Relaxed structures: R-3m PdCoO2(0001) on I41/a CaWO4(112)

14 cells of PdCoO2(0001) on 2 of CaWO4(112), with [41-50] along [1-10]; the film is strained by +4.3% and −0.9% in the plane and −0.4% along its normal. The learned potential PET-MAD placed the film on the substrate, for up to three pairs of terminations. DFT then relaxed up to 6 Å on each side of the interface, with the rest of the substrate held and the rest of the film rigid, and the same atoms of each slab alone.

The interface (24 Ca, 28 Co, 152 O, 28 Pd and 24 W atoms), relaxed in r2SCAN+rVV10:
256
Lattice="0 7.3846 0 -13.464 0 0 0 0 43.2" pbc="T T F"
O -13.268 5.688 6.688
O -6.536 5.688 6.688
O -9.557 5.942 7.611
O -2.825 5.942 7.611
O -11.752 0.399 7.819
O -5.02 0.399 7.819
O -9.149 1.527 7.997
O -2.417 1.527 7.997
W -10.117 0.044 8.392
W -3.385 0.044 8.392
W -13.462 5.483 8.374
W -6.73 5.483 8.374
Ca -9.975 3.776 8.519
Ca -3.243 3.776 8.519
Ca -6.837 1.698 8.561
Ca -0.105 1.698 8.561
O -7.674 3.942 8.566
O -0.942 3.942 8.566
O -11.854 5.08 9.084
O -5.122 5.08 9.084
O -7.436 6.965 9.18
O -0.704 6.965 9.18
O -11.46 2.258 9.754
O -4.728 2.258 9.754
O -10.133 7.13 10.18
O -3.401 7.13 10.18
O -7.493 2.203 10.734
O -0.76 2.203 10.734
O -9.673 4.058 10.822
O -2.941 4.058 10.822
O -7.091 5.136 11.257
O -0.359 5.136 11.257
W -11.451 1.849 11.496
W -4.719 1.849 11.496
W -8.081 3.684 11.542
W -1.349 3.684 11.542
Ca -11.461 5.554 11.48
Ca -4.729 5.554 11.48
Ca -8.114 7.351 11.497
Ca -1.382 7.351 11.497
O -12.452 0.387 11.741
O -5.72 0.387 11.741
O -9.841 1.552 12.213
O -3.108 1.552 12.213
O -12.102 3.298 12.317
O -5.37 3.298 12.317
O -9.43 5.851 12.854
O -2.697 5.851 12.854
O -8.112 3.38 13.297
O -1.38 3.38 13.297
O -12.161 5.915 13.822
O -5.429 5.915 13.822
O -7.699 0.312 13.927
O -0.967 0.312 13.927
O -11.818 1.469 14.344
O -5.086 1.469 14.344
W -12.807 0 14.619
W -6.075 0 14.619
Ca -9.441 1.846 14.619
Ca -2.709 1.846 14.619
Ca -12.807 3.692 14.619
Ca -6.075 3.692 14.619
W -9.441 5.538 14.619
W -2.709 5.538 14.619
O -10.43 4.069 14.894
O -3.698 4.069 14.894
O -7.818 5.226 15.311
O -1.086 5.226 15.311
O -10.088 7.008 15.416
O -3.356 7.008 15.416
O -7.404 2.158 15.941
O -0.672 2.158 15.941
O -12.819 7.072 16.384
O -6.087 7.072 16.384
O -10.136 2.223 16.909
O -3.404 2.223 16.909
O -12.406 4.004 17.014
O -5.674 4.004 17.014
O -9.793 5.162 17.431
O -3.061 5.162 17.431
Ca -10.782 0 17.706
Ca -4.05 0 17.706
W -7.416 1.846 17.706
W -0.684 1.846 17.706
W -10.782 3.692 17.706
W -4.05 3.692 17.706
Ca -7.416 5.538 17.706
Ca -0.684 5.538 17.706
O -8.405 0.377 17.982
O -1.673 0.377 17.982
O -12.525 1.534 18.398
O -5.793 1.534 18.398
O -8.063 3.315 18.504
O -1.331 3.315 18.504
O -12.111 5.851 19.029
O -5.379 5.851 19.029
O -10.794 3.38 19.471
O -4.062 3.38 19.471
O -8.094 5.939 20.025
O -1.322 5.944 20.034
O -10.369 0.328 20.099
O -3.607 0.359 20.092
O -7.806 1.475 20.541
O -1.04 1.484 20.543
Ca -8.815 3.683 20.732
W -8.771 0.002 20.839
W -2.013 0.013 20.834
Ca -12.096 1.843 20.801
Ca -5.356 1.856 20.754
Ca -2.07 3.701 20.771
W -12.129 5.588 20.804
W -5.384 5.604 20.804
O -6.345 4.077 21.113
O -13.097 4.087 21.169
O -10.492 5.28 21.418
O -3.727 5.337 21.384
O -6.017 7.122 21.493
O -12.732 7.073 21.578
O -3.382 2.175 22.218
O -10.07 2.052 22.252
O -8.772 7.059 22.609
O -2.024 7.115 22.602
O -8.361 4.149 22.916
O -12.807 2.194 22.998
O -5.997 2.186 22.965
O -1.641 4.239 23.02
O -5.651 5.366 23.313
W -6.655 3.835 23.384
W -13.435 3.811 23.509
O -12.366 5.271 23.505
Ca -6.649 0.077 23.841
Ca -13.419 0.136 23.948
W -9.974 1.72 24.02
W -3.51 1.96 24
Ca -10.061 5.474 23.965
Ca -3.385 5.665 23.953
O -11.048 0.327 24.501
O -4.482 0.503 24.516
O -8.336 1.363 24.647
O -1.891 1.577 24.636
O -4.032 3.546 24.69
O -10.486 3.271 24.764
O -6.887 3.661 25.073
O -0.152 3.507 25.23
Pd -8.915 5.682 26.625
Pd -10.953 0.271 26.711
Pd -8.101 0.926 26.736
Pd -4.923 1.006 26.69
Pd -2.982 6.332 26.686
Pd -0.31 6.948 26.68
Pd -2.126 1.642 26.764
Pd -10.074 3.014 26.814
Pd -4.106 3.766 26.775
Pd -11.841 5.084 26.815
Pd -6.076 5.964 26.759
Pd -12.854 2.369 26.872
Pd -1.131 4.307 26.877
Pd -7.044 3.457 26.952
O -5.116 1.204 28.742
O -10.908 0.17 28.75
O -8.007 0.702 28.752
O -2.234 1.726 28.779
O -12.811 2.248 28.846
O -9.94 2.834 28.797
O -4.163 3.869 28.775
O -1.311 4.427 28.837
O -8.979 5.447 28.834
O -6.095 5.978 28.83
O -3.216 6.492 28.843
O -7.063 3.346 28.869
O -11.853 4.934 28.852
O -0.323 7.029 28.86
Co -6.419 0.19 29.724
Co -3.54 0.705 29.74
Co -11.227 1.766 29.745
Co -5.455 2.819 29.738
Co -2.585 3.35 29.738
Co -9.302 7.044 29.729
Co -0.653 1.228 29.771
Co -8.347 2.295 29.751
Co -13.155 3.882 29.764
Co -10.259 4.424 29.77
Co -7.394 4.947 29.781
Co -4.499 5.465 29.755
Co -1.628 5.998 29.784
Co -12.197 6.525 29.763
O -1.958 0.215 30.708
O -12.514 0.735 30.704
O -9.638 1.262 30.679
O -6.748 1.782 30.685
O -3.87 2.313 30.677
O -0.997 2.848 30.693
O -11.566 3.361 30.698
O -8.68 3.891 30.707
O -5.785 4.41 30.699
O -2.922 4.935 30.701
O -0.012 5.479 30.708
O -10.584 6.026 30.698
O -7.72 6.56 30.691
O -4.838 7.069 30.692
Pd -1.942 0.201 32.689
Pd -12.521 0.728 32.689
Pd -9.636 1.256 32.689
Pd -6.75 1.783 32.689
Pd -3.865 2.311 32.689
Pd -0.98 2.838 32.689
Pd -11.559 3.366 32.689
Pd -8.674 3.893 32.689
Pd -5.789 4.421 32.689
Pd -2.904 4.948 32.689
Pd -0.018 5.476 32.689
Pd -10.597 6.003 32.689
Pd -7.712 6.531 32.689
Pd -4.827 7.058 32.689
O -1.938 0.196 34.656
O -12.517 0.724 34.656
O -9.632 1.251 34.656
O -6.747 1.779 34.656
O -3.862 2.306 34.656
O -0.976 2.834 34.656
O -11.555 3.361 34.656
O -8.67 3.889 34.656
O -5.785 4.416 34.656
O -2.9 4.944 34.656
O -0.015 5.471 34.656
O -10.594 5.999 34.656
O -7.708 6.526 34.656
O -4.823 7.053 34.656
Co -10.927 0.214 35.623
Co -8.041 0.742 35.623
Co -5.156 1.269 35.623
Co -2.271 1.797 35.623
Co -12.85 2.324 35.623
Co -9.965 2.852 35.623
Co -7.08 3.379 35.623
Co -4.195 3.906 35.623
Co -1.309 4.434 35.623
Co -11.888 4.961 35.623
Co -9.003 5.489 35.623
Co -6.118 6.016 35.623
Co -3.233 6.544 35.623
Co -0.348 7.071 35.623
O -6.443 0.225 36.474
O -3.558 0.753 36.474
O -0.672 1.28 36.474
O -11.251 1.808 36.474
O -8.366 2.335 36.474
O -5.481 2.862 36.474
O -2.596 3.39 36.474
O -13.175 3.917 36.474
O -10.29 4.445 36.474
O -7.404 4.972 36.474
O -4.519 5.5 36.474
O -1.634 6.027 36.474
O -12.213 6.555 36.474
O -9.328 7.082 36.474

The strained slab of R-3m PdCoO2(0001) alone (28 Co, 56 O and 28 Pd atoms), relaxed in r2SCAN+rVV10:
112
Lattice="0 7.3846 0 -13.464 0 0 0 0 23.04" pbc="T T F"
Pd -10.924 0.216 6.676
Pd -8.038 0.743 6.676
Pd -5.153 1.271 6.676
Pd -2.268 1.798 6.676
Pd -12.847 2.326 6.676
Pd -9.962 2.853 6.676
Pd -7.077 3.381 6.676
Pd -4.191 3.908 6.676
Pd -1.306 4.436 6.676
Pd -11.885 4.963 6.676
Pd -9 5.491 6.676
Pd -6.115 6.018 6.676
Pd -3.23 6.545 6.676
Pd -0.345 7.073 6.676
O -10.908 0.174 8.704
O -8.023 0.701 8.704
O -5.138 1.228 8.704
O -2.252 1.756 8.704
O -12.831 2.283 8.704
O -9.946 2.811 8.704
O -7.061 3.338 8.704
O -4.176 3.866 8.704
O -1.291 4.393 8.704
O -11.87 4.921 8.704
O -8.984 5.448 8.704
O -6.099 5.976 8.704
O -3.214 6.503 8.704
O -0.329 7.031 8.704
Co -6.43 0.19 9.644
Co -3.545 0.718 9.644
Co -0.66 1.245 9.645
Co -11.239 1.773 9.645
Co -8.353 2.3 9.644
Co -5.468 2.828 9.644
Co -2.583 3.355 9.644
Co -13.162 3.883 9.644
Co -10.277 4.41 9.644
Co -7.392 4.938 9.644
Co -4.507 5.465 9.645
Co -1.621 5.993 9.644
Co -12.2 6.52 9.645
Co -9.315 7.047 9.644
O -1.953 0.208 10.588
O -12.532 0.735 10.588
O -9.647 1.263 10.588
O -6.762 1.79 10.588
O -3.876 2.318 10.588
O -0.991 2.845 10.588
O -11.57 3.373 10.588
O -8.685 3.9 10.588
O -5.8 4.428 10.588
O -2.915 4.955 10.588
O -0.03 5.482 10.588
O -10.608 6.01 10.588
O -7.723 6.537 10.588
O -4.838 7.065 10.588
Pd -1.95 0.203 12.584
Pd -12.529 0.731 12.584
Pd -9.644 1.258 12.584
Pd -6.758 1.786 12.584
Pd -3.873 2.313 12.584
Pd -0.988 2.841 12.584
Pd -11.567 3.368 12.584
Pd -8.682 3.896 12.584
Pd -5.797 4.423 12.584
Pd -2.912 4.95 12.584
Pd -0.026 5.478 12.584
Pd -10.605 6.005 12.584
Pd -7.72 6.533 12.584
Pd -4.835 7.06 12.584
O -1.946 0.199 14.551
O -12.525 0.726 14.551
O -9.64 1.254 14.551
O -6.755 1.781 14.551
O -3.87 2.309 14.551
O -0.985 2.836 14.551
O -11.563 3.364 14.551
O -8.678 3.891 14.551
O -5.793 4.418 14.551
O -2.908 4.946 14.551
O -0.023 5.473 14.551
O -10.602 6.001 14.551
O -7.716 6.528 14.551
O -4.831 7.056 14.551
Co -10.935 0.217 15.518
Co -8.049 0.744 15.518
Co -5.164 1.272 15.518
Co -2.279 1.799 15.518
Co -12.858 2.326 15.518
Co -9.973 2.854 15.518
Co -7.088 3.381 15.518
Co -4.203 3.909 15.518
Co -1.317 4.436 15.518
Co -11.896 4.964 15.518
Co -9.011 5.491 15.518
Co -6.126 6.019 15.518
Co -3.241 6.546 15.518
Co -0.356 7.074 15.518
O -6.451 0.228 16.369
O -3.566 0.755 16.369
O -0.68 1.282 16.369
O -11.259 1.81 16.369
O -8.374 2.337 16.369
O -5.489 2.865 16.369
O -2.604 3.392 16.369
O -13.183 3.92 16.369
O -10.298 4.447 16.369
O -7.413 4.975 16.369
O -4.527 5.502 16.369
O -1.642 6.03 16.369
O -12.221 6.557 16.369
O -9.336 7.085 16.369

The interface (24 Ca, 28 Co, 152 O, 28 Pd and 24 W atoms), relaxed in r2SCAN+rVV10:
256
Lattice="0 7.3846 0 -13.464 0 0 0 0 43.2" pbc="T T F"
O -13.268 5.688 6.524
O -6.536 5.688 6.524
O -9.557 5.942 7.446
O -2.825 5.942 7.446
O -11.752 0.399 7.655
O -5.02 0.399 7.655
O -9.149 1.527 7.832
O -2.417 1.527 7.832
W -10.117 0.044 8.228
W -3.385 0.044 8.228
W -13.462 5.483 8.21
W -6.73 5.483 8.21
Ca -6.837 1.698 8.397
Ca -0.105 1.698 8.397
Ca -9.975 3.776 8.355
Ca -3.243 3.776 8.355
O -7.674 3.942 8.402
O -0.942 3.942 8.402
O -11.854 5.08 8.92
O -5.122 5.08 8.92
O -7.436 6.965 9.015
O -0.704 6.965 9.015
O -11.46 2.258 9.59
O -4.728 2.258 9.59
O -10.133 7.13 10.016
O -3.401 7.13 10.016
O -7.493 2.203 10.569
O -0.76 2.203 10.569
O -9.673 4.058 10.658
O -2.941 4.058 10.658
O -7.091 5.136 11.093
O -0.359 5.136 11.093
W -11.451 1.849 11.332
W -4.719 1.849 11.332
Ca -11.461 5.554 11.315
Ca -4.729 5.554 11.315
Ca -8.114 7.351 11.332
Ca -1.382 7.351 11.332
W -8.081 3.684 11.378
W -1.349 3.684 11.378
O -12.452 0.387 11.577
O -5.72 0.387 11.577
O -9.841 1.552 12.049
O -3.108 1.552 12.049
O -12.102 3.298 12.152
O -5.37 3.298 12.152
O -9.43 5.851 12.69
O -2.697 5.851 12.69
O -8.112 3.38 13.132
O -1.38 3.38 13.132
O -12.161 5.915 13.657
O -5.429 5.915 13.657
O -7.699 0.312 13.762
O -0.967 0.312 13.762
O -11.818 1.469 14.179
O -5.086 1.469 14.179
W -12.807 0 14.455
W -6.075 0 14.455
Ca -9.441 1.846 14.455
Ca -2.709 1.846 14.455
Ca -12.807 3.692 14.455
Ca -6.075 3.692 14.455
W -9.441 5.538 14.455
W -2.709 5.538 14.455
O -10.43 4.069 14.73
O -3.698 4.069 14.73
O -7.818 5.226 15.147
O -1.086 5.226 15.147
O -10.088 7.008 15.252
O -3.356 7.008 15.252
O -7.404 2.158 15.777
O -0.672 2.158 15.777
O -12.819 7.072 16.22
O -6.087 7.072 16.22
O -10.136 2.223 16.745
O -3.404 2.223 16.745
O -12.406 4.004 16.85
O -5.674 4.004 16.85
O -9.793 5.162 17.267
O -3.061 5.162 17.267
Ca -10.782 0 17.542
Ca -4.05 0 17.542
W -7.416 1.846 17.542
W -0.684 1.846 17.542
W -10.782 3.692 17.542
W -4.05 3.692 17.542
Ca -7.416 5.538 17.542
Ca -0.684 5.538 17.542
O -8.405 0.377 17.817
O -1.673 0.377 17.817
O -12.525 1.534 18.234
O -5.793 1.534 18.234
O -8.063 3.315 18.339
O -1.331 3.315 18.339
O -12.111 5.851 18.865
O -5.379 5.851 18.865
O -10.794 3.38 19.307
O -4.062 3.38 19.307
O -10.38 0.264 19.944
O -3.646 0.272 19.928
O -8.094 5.941 19.856
O -1.365 5.943 19.855
O -7.773 1.459 20.366
O -1.033 1.457 20.362
Ca -12.093 1.853 20.611
Ca -5.36 1.852 20.601
Ca -8.766 3.688 20.637
Ca -2.039 3.693 20.613
W -12.111 5.579 20.63
W -5.392 5.579 20.632
W -8.761 0.001 20.675
W -2.033 0.006 20.668
O -13.096 4.113 20.963
O -6.379 4.112 20.967
O -10.504 5.223 21.331
O -3.783 5.227 21.324
O -12.732 7.056 21.414
O -6.004 7.063 21.41
O -10.037 2.066 21.927
O -3.291 2.059 21.905
O -8.724 7.005 22.43
O -2.007 7.013 22.425
O -12.77 2.218 22.84
O -6.014 2.207 22.813
O -1.608 4.177 22.901
O -8.345 4.146 22.982
O -12.472 5.317 23.449
O -5.735 5.315 23.44
W -13.431 3.778 23.509
W -6.669 3.756 23.518
Ca -13.346 0.156 23.668
Ca -6.607 0.168 23.679
W -10.075 1.809 23.717
W -3.31 1.787 23.693
Ca -10.174 5.486 23.698
Ca -3.449 5.488 23.71
O -11.047 0.339 24.117
O -4.3 0.336 24.12
O -8.451 1.499 24.332
O -1.683 1.488 24.305
O -10.721 3.304 24.429
O -3.903 3.289 24.422
O -6.774 3.463 25.194
O -0.254 3.554 25.187
O -5.895 0.262 26.927
O -3.948 5.529 26.915
O -1.063 6.055 26.927
O -11.643 6.577 26.947
O -2.993 0.795 26.968
O -0.097 1.3 26.96
O -10.682 1.835 26.968
O -7.817 2.362 27.048
O -4.919 2.891 27.008
O -2.05 3.416 27.005
O -9.716 4.485 26.953
O -6.843 5.022 27.019
O -8.759 7.111 26.953
O -12.587 3.955 27.065
Co -1.395 0.266 27.837
Co -11.971 0.785 27.848
Co -10.998 3.431 27.842
Co -5.238 4.493 27.844
Co -2.36 5.017 27.839
Co -12.936 5.551 27.845
Co -4.285 7.126 27.828
Co -9.096 1.317 27.853
Co -6.208 1.846 27.856
Co -3.321 2.378 27.852
Co -0.434 2.891 27.86
Co -8.13 3.966 27.868
Co -10.049 6.072 27.855
Co -7.168 6.61 27.852
O -10.384 0.282 28.813
O -7.5 0.808 28.824
O -4.622 1.33 28.808
O -1.724 1.863 28.811
O -12.3 2.381 28.814
O -9.432 2.929 28.819
O -6.529 3.456 28.822
O -3.656 3.991 28.807
O -0.774 4.509 28.809
O -11.334 5.04 28.814
O -8.463 5.566 28.816
O -5.563 6.098 28.802
O -2.694 6.614 28.794
O -13.271 7.136 28.807
Pd -10.376 0.272 30.787
Pd -7.492 0.801 30.793
Pd -4.61 1.325 30.784
Pd -1.717 1.855 30.786
Pd -12.297 2.379 30.786
Pd -9.419 2.913 30.791
Pd -6.525 3.441 30.79
Pd -3.647 3.97 30.784
Pd -0.762 4.495 30.783
Pd -11.334 5.022 30.786
Pd -8.452 5.55 30.788
Pd -5.562 6.079 30.782
Pd -2.684 6.604 30.777
Pd -13.262 7.126 30.785
O -10.371 0.265 32.782
O -7.486 0.793 32.782
O -4.601 1.32 32.782
O -1.716 1.848 32.782
O -12.295 2.375 32.782
O -9.409 2.903 32.782
O -6.524 3.43 32.782
O -3.639 3.958 32.782
O -0.754 4.485 32.782
O -11.333 5.013 32.782
O -8.448 5.54 32.782
O -5.563 6.067 32.782
O -2.677 6.595 32.782
O -13.256 7.122 32.782
Co -5.895 0.285 33.719
Co -3.01 0.812 33.719
Co -0.125 1.339 33.719
Co -10.704 1.867 33.719
Co -7.818 2.394 33.719
Co -4.933 2.922 33.719
Co -2.048 3.449 33.719
Co -12.627 3.977 33.719
Co -9.742 4.504 33.719
Co -6.857 5.032 33.719
Co -3.972 5.559 33.719
Co -1.086 6.087 33.719
Co -11.665 6.614 33.719
Co -8.78 7.142 33.719
O -1.416 0.302 34.642
O -11.995 0.83 34.642
O -9.11 1.357 34.642
O -6.225 1.885 34.642
O -3.34 2.412 34.642
O -0.455 2.94 34.642
O -11.033 3.467 34.642
O -8.148 3.995 34.642
O -5.263 4.522 34.642
O -2.378 5.05 34.642
O -12.957 5.577 34.642
O -10.072 6.105 34.642
O -7.186 6.632 34.642
O -4.301 7.16 34.642
Pd -1.398 0.3 36.692
Pd -11.976 0.828 36.692
Pd -9.091 1.355 36.692
Pd -6.206 1.883 36.692
Pd -3.321 2.41 36.692
Pd -0.436 2.937 36.692
Pd -11.015 3.465 36.692
Pd -8.13 3.992 36.692
Pd -5.244 4.52 36.692
Pd -2.359 5.047 36.692
Pd -12.938 5.575 36.692
Pd -10.053 6.102 36.692
Pd -7.168 6.63 36.692
Pd -4.283 7.157 36.692

The strained slab of R-3m PdCoO2(0001) alone (28 Co, 56 O and 28 Pd atoms), relaxed in r2SCAN+rVV10:
112
Lattice="0 7.3846 0 -13.464 0 0 0 0 23.04" pbc="T T F"
O -5.869 0.256 6.66
O -2.984 0.784 6.66
O -0.099 1.311 6.66
O -10.678 1.839 6.66
O -7.793 2.366 6.66
O -4.907 2.893 6.659
O -2.022 3.421 6.66
O -12.601 3.948 6.659
O -9.716 4.476 6.66
O -6.831 5.003 6.66
O -3.946 5.53 6.66
O -1.06 6.058 6.659
O -11.64 6.586 6.66
O -8.754 7.113 6.66
Co -1.387 0.267 7.524
Co -11.966 0.794 7.524
Co -9.081 1.321 7.524
Co -6.196 1.849 7.524
Co -3.311 2.377 7.524
Co -0.426 2.904 7.524
Co -11.005 3.432 7.524
Co -8.119 3.959 7.524
Co -5.234 4.486 7.524
Co -2.349 5.014 7.524
Co -12.928 5.541 7.524
Co -10.043 6.069 7.524
Co -7.158 6.596 7.524
Co -4.272 7.124 7.524
O -10.376 0.285 8.488
O -7.49 0.813 8.488
O -4.605 1.34 8.488
O -1.72 1.868 8.488
O -12.299 2.395 8.488
O -9.414 2.922 8.488
O -6.529 3.45 8.488
O -3.644 3.978 8.488
O -0.758 4.505 8.488
O -11.337 5.033 8.488
O -8.452 5.56 8.488
O -5.567 6.088 8.488
O -2.682 6.615 8.488
O -13.261 7.142 8.488
Pd -10.369 0.273 10.463
Pd -7.484 0.801 10.463
Pd -4.599 1.328 10.463
Pd -1.714 1.856 10.463
Pd -12.293 2.383 10.463
Pd -9.408 2.911 10.463
Pd -6.523 3.438 10.463
Pd -3.637 3.966 10.463
Pd -0.752 4.493 10.463
Pd -11.331 5.021 10.463
Pd -8.446 5.548 10.463
Pd -5.561 6.075 10.463
Pd -2.676 6.603 10.463
Pd -13.255 7.13 10.463
O -10.366 0.266 12.46
O -7.481 0.793 12.46
O -4.595 1.321 12.46
O -1.71 1.848 12.46
O -12.289 2.376 12.46
O -9.404 2.903 12.46
O -6.519 3.431 12.46
O -3.634 3.958 12.46
O -0.749 4.485 12.46
O -11.327 5.013 12.46
O -8.442 5.54 12.46
O -5.557 6.068 12.46
O -2.672 6.595 12.46
O -13.251 7.123 12.46
Co -5.89 0.285 13.397
Co -3.005 0.812 13.397
Co -0.119 1.34 13.397
Co -10.698 1.867 13.397
Co -7.813 2.395 13.397
Co -4.928 2.922 13.397
Co -2.043 3.45 13.397
Co -12.622 3.977 13.397
Co -9.736 4.505 13.397
Co -6.851 5.032 13.397
Co -3.966 5.56 13.397
Co -1.081 6.087 13.397
Co -11.66 6.615 13.397
Co -8.775 7.142 13.397
O -1.411 0.303 14.319
O -11.99 0.83 14.319
O -9.104 1.358 14.319
O -6.219 1.885 14.319
O -3.334 2.413 14.319
O -0.449 2.94 14.319
O -11.028 3.468 14.319
O -8.143 3.995 14.319
O -5.258 4.523 14.319
O -2.373 5.05 14.319
O -12.951 5.577 14.319
O -10.066 6.105 14.319
O -7.181 6.632 14.319
O -4.296 7.16 14.319
Pd -1.392 0.3 16.369
Pd -11.971 0.828 16.369
Pd -9.086 1.355 16.369
Pd -6.201 1.883 16.369
Pd -3.316 2.41 16.369
Pd -0.43 2.938 16.369
Pd -11.009 3.465 16.369
Pd -8.124 3.993 16.369
Pd -5.239 4.52 16.369
Pd -2.354 5.048 16.369
Pd -12.933 5.575 16.369
Pd -10.047 6.103 16.369
Pd -7.162 6.63 16.369
Pd -4.277 7.158 16.369
